Relaxed surfaces of Sc3MgO (Pm-3m)

Miller indices refer to the conventional cell with roughly a = 4.4 Å. A slab's termination, or an adsorbate's site, needn't be the most stable one. Unless it was free, the lattice is the bulk crystal's, which may come from another functional.

A (100) slab (4 Mg, 4 O and 12 Sc atoms), relaxed in r2SCAN+rVV10 with the first 10 atoms held:
20
Lattice="4.4682 0 0 0 4.4682 0 0 0 30.5386" pbc="T T F"
Mg 0 0 11.918
Sc 2.234 2.234 11.918
Sc 2.234 0 14.152
Sc 0 2.234 14.152
O 2.234 2.234 14.152
Mg 0 0 16.386
Sc 2.234 2.234 16.386
Sc 2.234 0 18.62
Sc 0 2.234 18.62
O 2.234 2.234 18.62
Mg 0 0 7.499
Sc 2.234 2.234 7.54
Sc 2.234 0 9.66
Sc 0 2.234 9.66
O 2.234 2.234 9.694
Mg 0 0 20.886
Sc 2.234 2.234 20.855
Sc 2.234 0 23.119
Sc 0 2.234 23.119
O 2.234 2.234 23.093

A (221) slab (14 Mg, 14 O and 42 Sc atoms), relaxed in r2SCAN+rVV10:
70
Lattice="6.3189 0 0 0 18.9568 0 0 0 25.3257" pbc="T T F"
Mg 3.159 18.028 7.472
Sc 0 18.247 7.5
Sc 1.615 15.366 8.056
Sc 4.704 15.366 8.056
Sc 1.478 5.956 8.354
Sc 4.841 5.956 8.354
O 0 1.103 8.497
O 3.159 10.617 8.637
Sc 0 3.242 8.811
Mg 0 12.642 8.773
Sc 3.159 12.609 8.806
Mg 3.159 3.322 8.894
Sc 1.57 9.791 9.504
Sc 4.749 9.791 9.504
O 3.159 14.804 9.628
Sc 1.603 0.661 9.776
Sc 4.715 0.661 9.776
O 0 5.255 9.835
Mg 0 16.891 10.339
Sc 3.159 16.92 10.329
Mg 3.159 7.298 10.536
Sc 0 7.269 10.664
Sc 1.583 14.219 11.037
Sc 4.736 14.219 11.037
O 0 9.397 11.113
O 3.159 0.038 11.223
Sc 1.581 4.682 11.246
Sc 4.738 4.682 11.246
Sc 0 11.551 11.711
Mg 3.159 11.576 11.783
Mg 0 2.124 12.03
Sc 3.159 2.12 12.038
O 0 13.668 12.544
Sc 1.58 8.952 12.663
Sc 4.739 8.952 12.663
Sc 1.58 18.43 12.663
Sc 4.739 18.43 12.663
O 3.159 4.235 12.782
Sc 0 15.783 13.287
Mg 3.159 15.78 13.296
Mg 0 6.327 13.543
Sc 3.159 6.353 13.615
Sc 1.579 13.222 14.08
Sc 4.74 13.222 14.08
O 0 17.865 14.103
O 3.159 8.506 14.212
Sc 1.577 3.684 14.289
Sc 4.742 3.684 14.289
Sc 3.159 10.635 14.662
Mg 0 10.605 14.79
Sc 0 0.984 14.997
Mg 3.159 1.013 14.986
O 3.159 12.649 15.49
Sc 1.556 17.242 15.549
Sc 4.763 17.242 15.549
O 0 3.099 15.698
Sc 1.59 8.112 15.822
Sc 4.729 8.112 15.822
Mg 0 14.582 16.431
Sc 0 5.295 16.52
Sc 3.159 14.662 16.515
Mg 3.159 5.262 16.553
O 0 7.287 16.689
O 3.159 16.801 16.829
Sc 1.681 11.948 16.972
Sc 4.637 11.948 16.972
Sc 1.544 2.538 17.27
Sc 4.775 2.538 17.27
Sc 3.159 18.613 17.825
Mg 0 18.832 17.854

A (111) slab (6 Mg, 6 O and 18 Sc atoms), relaxed in r2SCAN+rVV10 with the first 10 atoms held:
30
Lattice="6.3189 0 0 3.1595 5.4724 0 0 0 29.0883" pbc="T T F"
Mg 0 0 12.609
Sc 3.159 0 12.609
Sc 1.58 2.736 12.609
Sc 4.739 2.736 12.609
O 3.159 1.824 13.899
Sc 1.58 0.912 15.189
Sc 4.739 0.912 15.189
Sc 3.159 3.648 15.189
Mg 6.319 3.648 15.189
O 0 0 16.479
Sc 1.53 0.884 7.409
Sc 4.789 0.884 7.409
Mg 6.319 3.648 7.404
Sc 3.159 3.705 7.409
O 0 0 8.822
Mg 3.159 1.824 9.982
Sc 6.319 1.826 10.02
Sc 4.741 4.559 10.02
Sc 7.897 4.559 10.02
O 6.319 3.648 11.312
Mg 3.159 1.824 17.746
Sc 6.319 1.817 17.805
Sc 4.733 4.564 17.805
Sc 7.905 4.564 17.805
O 6.319 3.648 19.065
Mg 0 0 20.37
Sc 4.74 2.737 20.411
Sc 7.898 2.737 20.411
Sc 6.319 5.471 20.411
O 3.159 1.824 21.184

A (111) slab (12 Mg, 12 O and 36 Sc atoms), relaxed in r2SCAN+rVV10:
60
Lattice="6.3189 0 0 0 10.9447 0 0 0 30.3782" pbc="T T F"
O 0 10.934 7.946
Sc 1.587 0.925 8.69
Sc 4.732 0.925 8.69
Sc 3.159 3.607 8.655
Mg 0 3.674 8.7
Sc 1.536 6.391 8.691
Sc 4.783 6.391 8.691
Sc 0 9.094 8.697
Mg 3.159 9.086 8.713
O 3.159 1.841 10.055
O 0 7.283 10.086
Mg 0 0 11.348
Sc 1.573 2.735 11.289
Sc 4.746 2.735 11.289
Sc 0 5.473 11.317
Mg 3.159 5.472 11.261
Sc 1.578 8.216 11.302
Sc 4.741 8.216 11.302
Sc 3.159 10.942 11.283
O 0 3.645 12.602
O 3.159 9.124 12.609
Sc 0 1.824 13.905
Mg 3.159 1.821 13.892
Sc 1.584 4.56 13.89
Sc 4.735 4.56 13.89
Mg 0 7.3 13.899
Sc 3.159 7.29 13.886
Sc 1.579 10.033 13.904
Sc 4.74 10.033 13.904
O 0 -0.001 15.2
O 3.159 5.473 15.179
Sc 1.575 0.913 16.488
Sc 4.744 0.913 16.488
Sc 3.159 3.648 16.473
Mg 0 3.651 16.487
Sc 1.58 6.384 16.474
Sc 4.739 6.384 16.474
Sc 0 9.127 16.492
Mg 3.159 9.118 16.479
O 3.159 1.827 17.776
O 0 7.293 17.769
Mg 3.159 5.472 19.03
Mg 0 0.001 19.117
Sc 3.159 -0.001 19.061
Sc 1.586 2.737 19.09
Sc 4.733 2.737 19.09
Sc 0 5.475 19.095
Sc 1.581 8.201 19.076
Sc 4.738 8.201 19.076
O 0 3.631 20.323
O 3.159 9.134 20.293
Mg 3.159 1.798 21.678
Sc 0 1.866 21.724
Sc 1.573 4.547 21.689
Sc 4.746 4.547 21.689
Mg 0 7.331 21.665
Sc 3.159 7.323 21.681
Sc 1.623 10.026 21.687
Sc 4.695 10.026 21.687
O 3.159 5.483 22.432

A (311) slab (8 Mg, 8 O and 24 Sc atoms), relaxed in r2SCAN+rVV10 with the first 15 atoms held:
40
Lattice="6.3189 0 0 3.1595 10.4788 0 0 0 26.3512" pbc="T T F"
Sc 1.58 4.287 11.492
Sc 4.739 4.287 11.492
Sc 3.159 9.526 11.492
Mg 6.319 9.526 11.492
O 3.159 2.858 12.165
Sc 1.58 1.429 12.839
Sc 4.739 1.429 12.839
Mg 3.159 6.668 12.839
Sc 6.319 6.668 12.839
O 0 0 13.512
Sc 3.159 3.81 14.186
Mg 6.319 3.81 14.186
Sc 4.739 9.05 14.186
Sc 7.899 9.05 14.186
O 6.319 7.621 14.86
Mg 6.319 7.643 7.506
Sc 3.159 7.689 7.531
Sc 4.683 9.987 8.712
Sc 7.955 9.987 8.712
Mg 3.159 4.79 8.857
Sc 6.319 4.77 8.889
O 3.159 8.56 9.549
Mg 6.319 1.909 10.111
Sc 4.742 7.129 10.107
Sc 7.896 7.129 10.107
Sc 3.159 1.93 10.174
O 6.319 5.713 10.845
Mg 3.159 1.009 15.495
Sc 6.319 1.009 15.513
Sc 4.729 6.19 15.554
Sc 7.909 6.19 15.554
O 3.159 4.731 16.173
Sc 1.578 3.413 16.891
Sc 4.741 3.413 16.891
Mg 3.159 8.639 16.927
Sc 6.319 8.558 16.936
O 6.319 2.061 17.538
Sc 1.578 0.625 18.153
Sc 4.741 0.625 18.153
O 6.319 9.94 18.404

A (211) slab (6 Mg, 6 O and 18 Sc atoms), relaxed in r2SCAN+rVV10 with the first 13 atoms held:
30
Lattice="6.3189 0 0 0 7.7391 0 0 0 25.8447" pbc="T T F"
Sc 0 0 11.098
Mg 3.159 0 11.098
O 3.159 3.87 11.098
Sc 1.58 2.58 12.01
Sc 4.739 2.58 12.01
O 0 1.29 12.922
Mg 0 5.159 12.922
Sc 3.159 5.159 12.922
Sc 1.58 0 13.834
Sc 4.739 0 13.834
Sc 0 2.58 14.746
Mg 3.159 2.58 14.746
O 3.159 6.449 14.746
Sc 0 5.191 7.531
Mg 3.159 5.213 7.472
Sc 1.519 7.695 8.27
Sc 4.8 7.695 8.27
Mg 0 2.557 9.235
Sc 3.159 2.604 9.286
O 0 6.436 9.349
Sc 1.581 5.146 10.172
Sc 4.738 5.146 10.172
Sc 1.567 5.173 15.65
Sc 4.752 5.173 15.65
O 0 3.894 16.518
Mg 0 0.051 16.616
Sc 3.159 7.707 16.639
Sc 1.574 2.664 17.44
Sc 4.745 2.664 17.44
O 3.159 1.565 17.88

A (221) slab (7 Mg, 7 O and 21 Sc atoms), relaxed in r2SCAN+rVV10 with the first 15 atoms held:
35
Lattice="6.3189 0 0 3.1595 9.4784 0 0 0 24.581" pbc="T T F"
Mg 3.159 7.372 10.429
Sc 6.319 7.372 10.429
O 3.159 0 11.173
Sc 1.58 4.739 11.173
Sc 4.739 4.739 11.173
Sc 3.159 2.106 11.918
Mg 6.319 2.106 11.918
O 3.159 4.213 12.663
Sc 4.739 8.952 12.663
Sc 7.899 8.952 12.663
Sc 3.159 6.319 13.408
Mg 6.319 6.319 13.408
Sc 1.58 3.686 14.152
Sc 4.739 3.686 14.152
O 3.159 8.425 14.152
Mg 6.319 8.455 7.471
Sc 3.159 8.68 7.477
Sc 4.787 5.842 8.144
Sc 7.851 5.842 8.144
O 6.319 1.017 8.463
Sc 6.319 3.135 8.83
Mg 3.159 3.195 8.869
Sc 1.608 0.563 9.732
Sc 4.711 0.563 9.732
O 6.319 5.259 9.728
Sc 6.319 1.066 14.739
Mg 3.159 1.045 14.882
O 6.319 3.081 15.547
Sc 4.734 7.961 15.761
Sc 7.904 7.961 15.761
Mg 3.159 5.116 16.454
Sc 6.319 5.159 16.482
O 6.319 7.163 16.649
Sc 1.482 2.447 17.042
Sc 4.836 2.447 17.042

A (211) slab (12 Mg, 12 O and 36 Sc atoms), relaxed in r2SCAN+rVV10:
60
Lattice="6.3189 0 0 0 15.4782 0 0 0 25.8447" pbc="T T F"
Sc 1.562 15.38 7.527
Sc 4.757 15.38 7.527
Mg 0 2.49 8.268
Sc 3.159 2.538 8.292
Mg 0 10.397 8.368
Sc 3.159 10.444 8.384
O 0 14.218 8.52
O 0 6.233 8.806
Sc 1.588 5.116 9.19
Sc 4.731 5.116 9.19
Sc 1.564 12.903 9.308
Sc 4.755 12.903 9.308
Sc 0 7.739 10.118
Mg 3.159 7.757 10.119
Mg 3.159 0.003 10.192
O 3.159 3.809 10.172
O 3.159 11.663 10.188
Sc 0 0.014 10.262
Sc 1.574 10.318 11.029
Sc 4.745 10.318 11.029
Sc 1.574 2.592 11.089
Sc 4.745 2.592 11.089
Sc 3.159 5.188 11.929
Mg 0 5.14 12.023
O 0 9.031 11.987
Sc 3.159 12.899 12.036
O 0 1.311 12.051
Mg 0 12.896 12.052
Sc 1.571 7.739 12.88
Sc 4.748 7.739 12.88
Sc 1.588 0 12.965
Sc 4.731 0 12.965
Mg 3.159 2.599 13.821
O 3.159 6.429 13.794
Sc 0 10.318 13.809
Mg 3.159 10.321 13.793
Sc 0 2.552 13.916
O 3.159 14.186 13.857
Sc 1.585 5.147 14.756
Sc 4.734 5.147 14.756
Sc 1.586 12.899 14.816
Sc 4.733 12.899 14.816
Sc 3.159 7.725 15.583
Sc 3.159 0 15.727
O 0 3.93 15.672
Mg 0 7.736 15.653
O 0 11.554 15.657
Mg 0 15.46 15.726
Sc 1.595 10.314 16.536
Sc 4.724 10.314 16.536
Sc 1.571 2.623 16.655
Sc 4.748 2.623 16.655
O 3.159 1.507 17.038
O 3.159 9 17.325
Sc 0 12.773 17.461
Mg 3.159 12.82 17.477
Sc 0 5.202 17.553
Mg 3.159 5.249 17.576
Sc 1.598 7.838 18.317
Sc 4.721 7.838 18.317

A (311) slab (8 Mg, 8 O and 24 Sc atoms), relaxed in r2SCAN+rVV10 with the first 14 atoms held:
40
Lattice="6.3189 0 0 3.1595 10.4788 0 0 0 25.6776" pbc="T T F"
Sc 1.58 4.287 11.492
Sc 4.739 4.287 11.492
Sc 3.159 9.526 11.492
Mg 6.319 9.526 11.492
O 3.159 2.858 12.165
Sc 1.58 1.429 12.839
Sc 4.739 1.429 12.839
Mg 3.159 6.668 12.839
Sc 6.319 6.668 12.839
O 0 0 13.512
Sc 3.159 3.81 14.186
Mg 6.319 3.81 14.186
Sc 4.739 9.05 14.186
Sc 7.899 9.05 14.186
Mg 6.319 7.587 7.516
Sc 3.159 7.688 7.482
O 3.159 0.701 8.53
Sc 4.723 10.014 8.723
Sc 7.915 10.014 8.723
Mg 3.159 4.834 8.867
Sc 6.319 4.781 8.907
O 3.159 8.579 9.482
Sc 3.159 1.945 10.087
Sc 4.751 7.149 10.098
Sc 7.887 7.149 10.098
Mg 6.319 1.918 10.157
O 6.319 5.717 10.862
O 6.319 7.619 14.873
Sc 6.319 1.022 15.494
Mg 3.159 0.972 15.56
Sc 4.735 6.196 15.559
Sc 7.903 6.196 15.559
O 3.159 4.741 16.17
Sc 1.577 3.428 16.893
Sc 4.742 3.428 16.893
Sc 6.319 8.566 16.928
Mg 3.159 8.652 16.974
O 6.319 2.048 17.482
Sc 1.558 0.631 18.149
Sc 4.761 0.631 18.149

A (211) slab (6 Mg, 6 O and 18 Sc atoms), relaxed in r2SCAN+rVV10 with the first 10 atoms held:
30
Lattice="6.3189 0 0 0 7.7391 0 0 0 24.9326" pbc="T T F"
O 0 1.29 11.098
Mg 0 5.159 11.098
Sc 3.159 5.159 11.098
Sc 1.58 0 12.01
Sc 4.739 0 12.01
Sc 0 2.58 12.922
Mg 3.159 2.58 12.922
O 3.159 6.449 12.922
Sc 1.58 5.159 13.834
Sc 4.739 5.159 13.834
Mg 0 2.628 7.496
Sc 3.159 2.582 7.503
O 0 6.266 7.908
Sc 1.598 5.149 8.281
Sc 4.721 5.149 8.281
Sc 0 0.02 9.224
O 3.159 3.859 9.283
Mg 3.159 7.735 9.282
Sc 1.574 2.583 10.159
Sc 4.745 2.583 10.159
Sc 3.159 0.018 14.707
O 0 3.87 14.748
Mg 0 0.003 14.774
Sc 1.588 2.616 15.657
Sc 4.731 2.616 15.657
O 3.159 1.314 16.459
Sc 0 5.159 16.627
Mg 3.159 5.237 16.66
Sc 1.604 0.097 17.416
Sc 4.715 0.097 17.416

A (311) slab (16 Mg, 16 O and 48 Sc atoms), relaxed in r2SCAN+rVV10:
80
Lattice="6.3189 0 0 0 20.9575 0 0 0 25.6776" pbc="T T F"
O 0 18.649 7.866
Mg 0 1.976 8.14
Sc 1.561 7.046 8.144
Sc 4.758 7.046 8.144
Mg 3.159 12.392 8.141
Sc 1.585 17.51 8.124
Sc 4.734 17.51 8.124
Sc 3.159 2.036 8.166
Sc 0 12.485 8.168
O 0 5.743 8.938
O 3.159 16.182 8.865
Mg 0 9.52 9.352
Sc 0 19.99 9.395
Mg 3.159 20.003 9.365
Sc 1.566 4.296 9.5
Sc 4.753 4.296 9.5
Sc 3.159 9.493 9.475
Sc 1.594 14.756 9.485
Sc 4.724 14.756 9.485
O 0 13.372 10.145
O 3.159 2.911 10.157
Sc 1.571 1.433 10.739
Sc 4.748 1.433 10.739
Sc 1.59 11.899 10.746
Sc 4.729 11.899 10.746
Mg 3.159 6.682 10.811
Mg 0 17.117 10.841
Sc 3.159 17.184 10.811
Sc 0 6.701 10.864
O 0 20.95 11.446
O 3.159 10.46 11.49
Sc 1.569 19.537 12.125
Sc 4.75 19.537 12.125
Mg 0 3.806 12.202
Sc 3.159 3.806 12.194
Sc 1.582 9.067 12.168
Sc 4.737 9.067 12.168
Sc 0 14.264 12.181
Mg 3.159 14.28 12.184
O 3.159 18.094 12.825
O 0 7.627 12.853
Sc 0 0.957 13.483
Mg 3.159 0.957 13.476
Mg 0 11.441 13.494
Sc 3.159 11.457 13.497
Sc 1.577 16.654 13.509
Sc 4.742 16.654 13.509
Sc 1.59 6.183 13.552
Sc 4.729 6.183 13.552
O 3.159 4.77 14.232
O 0 15.261 14.188
Mg 3.159 8.603 14.836
Sc 3.159 19.019 14.814
Sc 1.588 3.33 14.939
Sc 4.731 3.33 14.939
Sc 0 8.537 14.866
Sc 1.57 13.821 14.932
Sc 4.749 13.821 14.932
Mg 0 19.038 14.866
O 0 1.852 15.52
O 3.159 12.349 15.532
Sc 1.594 0.467 16.177
Sc 4.725 0.467 16.177
Sc 1.565 10.965 16.193
Sc 4.754 10.965 16.193
Sc 0 16.227 16.202
Mg 0 5.717 16.312
Sc 3.159 5.731 16.283
Mg 3.159 16.2 16.325
O 3.159 19.978 16.74
O 0 9.538 16.813
Sc 0 2.727 17.512
Mg 3.159 2.787 17.538
Sc 3.159 13.236 17.51
Mg 0 13.329 17.536
Sc 1.598 18.674 17.533
Sc 4.721 18.674 17.533
Sc 1.575 8.211 17.553
Sc 4.744 8.211 17.553
O 3.159 7.071 17.812
